Relaxed structures from a DFT study of these cases:
- bulk wurtzite Al0.75Y0.25N; ordered alloy with zigzag chains of the rarer cation, stress-free
- bulk rock-salt NbN; stress-free
- a shorted capacitor of wurtzite Al0.75Y0.25N (0001) between Nb-ended NbN(111) electrodes; 8 cation planes thick, ordered alloy with zigzag chains of the rarer cation, rock-salt NbN strained to fit the film, abrupt single-domain model

They can include metastable forms, forms that only their symmetry keeps from distorting, and reference structures, such as a clean host or a free molecule. Many lattices were held, and may come from another functional. Learned potentials proposed many of the starting structures, and made any amorphous part.

A periodic stack of film and electrode (24 Al, 44 N, 16 Nb and 8 Y atoms), relaxed in r2SCAN+rVV10 with its third lattice vector free:
92
Lattice="6.4984 0 0 -3.4412 5.7344 0 -3.2817 1.8839 30.2222" pbc="T T T"
Y 2.885 5.634 -0.001
N 0.039 5.636 1.723
N 1.546 3.096 1.792
N -1.717 2.875 1.883
N -3.498 5.699 2.321
Al -0.076 3.859 2.406
Al 4.844 0.977 2.51
Al 3.142 3.815 2.53
Y 1.813 1.063 2.601
N 4.545 1.058 4.348
N 3.076 3.535 4.37
N -0.159 3.816 4.388
N 1.638 0.989 4.892
Al -1.796 2.827 5.003
Al 1.468 2.866 5.102
Y -3.668 5.612 5.076
Al -0.229 5.687 5.107
N 1.517 3.14 6.934
N 0.042 5.6 6.937
N -1.725 2.862 6.961
N -3.536 5.678 7.409
Y 1.761 1.06 7.623
Al -0.098 3.842 7.594
Al 4.834 0.971 7.657
Al 3.131 3.809 7.652
N 4.573 1.069 9.495
N 3.095 3.528 9.491
N -0.156 3.805 9.54
N 1.658 0.993 9.945
Y -3.632 5.617 10.149
Al -1.786 2.827 10.152
Al 1.488 2.849 10.221
Al -0.225 5.705 10.222
N -1.726 2.864 12.096
N 1.506 3.098 12.07
N 0.002 5.605 12.071
N -3.562 5.661 12.436
Al -0.102 3.838 12.701
Y 1.699 1.019 12.781
Al 4.837 0.957 12.757
Al 3.12 3.817 12.758
N 4.614 1.071 14.595
N 3.117 3.567 14.595
N -0.128 3.822 14.671
N 1.59 0.954 15.157
Al -1.768 2.837 15.244
Al 1.528 2.847 15.298
Al -0.21 5.743 15.299
Y -3.747 5.55 15.548
N 1.685 3.231 17.113
N 0.2 5.704 17.114
N -1.628 2.921 17.194
Al 0.02 3.913 17.639
Y 1.851 1.113 17.809
N -3.465 5.718 17.923
Al -3.253 3.825 18.069
Al -5.037 6.794 18.072
N -0.088 3.854 19.491
Nb -3.431 5.749 20.35
Nb -1.666 2.898 20.406
Nb 1.45 2.929 20.491
Nb -0.167 5.65 20.488
N -3.367 3.836 21.567
N -5.084 6.687 21.578
N -1.893 6.695 21.571
Nb 3.154 1.92 22.699
Nb -0.109 2.08 22.701
Nb -1.659 4.698 22.653
Nb 1.37 4.678 22.671
N -3.447 5.675 23.937
N -1.733 2.854 23.975
N 1.549 2.875 24.008
N -0.197 5.739 23.951
Nb -3.215 3.92 25.246
Nb -1.878 6.566 25.228
Nb -0.202 3.927 25.316
Nb -5.132 6.531 25.265
N -0.092 1.925 26.216
N 3.188 1.974 26.268
N 1.61 4.64 26.535
N -1.813 4.721 26.72
Nb 1.491 2.739 27.504
Nb -3.468 5.921 27.527
Nb -0.241 5.894 27.464
Nb -1.676 2.657 27.576
N 1.374 3.01 29.505
N -0.149 5.449 29.517
N -3.417 5.653 29.633
N -1.628 2.909 29.687
Al -0.063 1.877 30.046
Al -1.771 4.73 30.149
Al 1.457 4.747 30.173
